Relaxed surfaces of ZrTa5C5 (Cm)

Miller indices refer to the conventional cell with roughly a = 5.5 Å, b = 9.5 Å, c = 5.5 Å, beta = 109.5°. A slab's termination, or an adsorbate's site, needn't be the most stable one. Unless it was free, the lattice is the bulk crystal's, which may come from another functional.

A (021) slab (15 C, 15 Ta and 3 Zr atoms), relaxed in RPBE with the first 11 atoms held:
33
Lattice="5.5182 0 0 -0.9536 7.0933 0 0 0 24.9121" pbc="T T F"
Ta -0.026 4.792 11.035
C -0.885 6.736 11.28
Zr 4.593 1.696 11.602
C 3.695 3.797 11.866
Ta 2.733 5.771 12.097
C 2.783 0.758 12.467
Ta 1.933 2.859 12.84
C 0.936 4.862 13.021
Ta 0.1 6.94 13.307
C 0.069 1.85 13.675
Ta 4.692 3.815 13.877
Ta 2.598 1.601 7.67
C 1.727 3.4 7.786
Zr 0.9 5.486 8.102
C 0.927 0.564 8.27
Ta -0.039 2.548 8.667
C 4.599 4.621 8.902
Ta 3.791 6.707 9.283
C 3.661 1.617 9.487
Ta 2.873 3.722 9.76
C 1.871 5.703 10.118
Ta 1.928 0.565 10.389
Ta 3.692 0.921 14.533
C 2.821 2.878 14.808
Zr 1.817 4.925 15.159
C 0.952 7.048 15.412
Ta 0.86 1.917 15.674
C -0.012 3.994 16.016
Ta 4.69 6.097 16.281
C 4.66 1.025 16.667
Ta 3.764 3.16 16.686
C 2.985 5.158 17.228
Ta 2.063 7.007 17.25

A (021) slab with CO added as an adsorbate (16 C, 1 O, 15 Ta and 3 Zr atoms), relaxed in RPBE with the first 22 atoms held:
35
Lattice="5.5182 0 0 -0.9536 7.0933 0 0 0 24.9121" pbc="T T F"
C 2.985 5.158 6.434
Ta 2.063 7.007 6.412
C 4.66 1.025 6.995
Ta 3.764 3.16 6.976
Ta 4.69 6.097 7.381
C -0.012 3.994 7.646
Ta 0.86 1.917 7.988
C 0.952 7.048 8.25
Zr 1.817 4.925 8.503
C 2.821 2.878 8.854
Ta 3.692 0.921 9.129
Ta 4.692 3.815 9.785
C 0.069 1.85 9.987
Ta 0.1 6.94 10.355
C 0.936 4.862 10.641
Ta 1.933 2.859 10.822
C 2.783 0.758 11.195
Ta 2.733 5.771 11.565
C 3.695 3.797 11.797
Zr 4.593 1.696 12.06
C -0.885 6.736 12.382
Ta -0.026 4.792 12.627
Ta 1.936 0.542 13.27
C 1.866 5.682 13.547
Ta 2.883 3.72 13.899
C 3.637 1.607 14.172
Ta 3.788 6.686 14.357
C 4.604 4.619 14.746
Ta -0.126 2.475 15.201
C 0.949 0.499 15.379
Zr 0.9 5.467 15.556
C 1.778 3.417 15.783
Ta 2.621 1.632 16.066
C 4.598 2.145 17.042
O 3.782 1.831 17.941

A (021) slab with CO added as an adsorbate (16 C, 1 O, 15 Ta and 3 Zr atoms), relaxed in RPBE with the first 22 atoms held:
35
Lattice="5.5182 0 0 -0.9536 7.0933 0 0 0 24.9121" pbc="T T F"
C 2.985 5.158 6.434
Ta 2.063 7.007 6.412
C 4.66 1.025 6.995
Ta 3.764 3.16 6.976
Ta 4.69 6.097 7.381
C -0.012 3.994 7.646
Ta 0.86 1.917 7.988
C 0.952 7.048 8.25
Zr 1.817 4.925 8.503
C 2.821 2.878 8.854
Ta 3.692 0.921 9.129
Ta 4.692 3.815 9.785
C 0.069 1.85 9.987
Ta 0.1 6.94 10.355
C 0.936 4.862 10.641
Ta 1.933 2.859 10.822
C 2.783 0.758 11.195
Ta 2.733 5.771 11.565
C 3.695 3.797 11.797
Zr 4.593 1.696 12.06
C -0.885 6.736 12.382
Ta -0.026 4.792 12.627
Ta 1.929 0.553 13.262
C 1.868 5.696 13.554
Ta 2.875 3.721 13.919
C 3.668 1.612 14.173
Ta 3.786 6.704 14.37
C 4.606 4.615 14.757
Ta -0.02 2.538 14.982
C 0.922 0.539 15.373
Zr 0.902 5.49 15.584
C 1.731 3.399 15.854
Ta 2.608 1.55 16.014
C 3.671 0.526 17.581
O 4.225 0.014 18.479
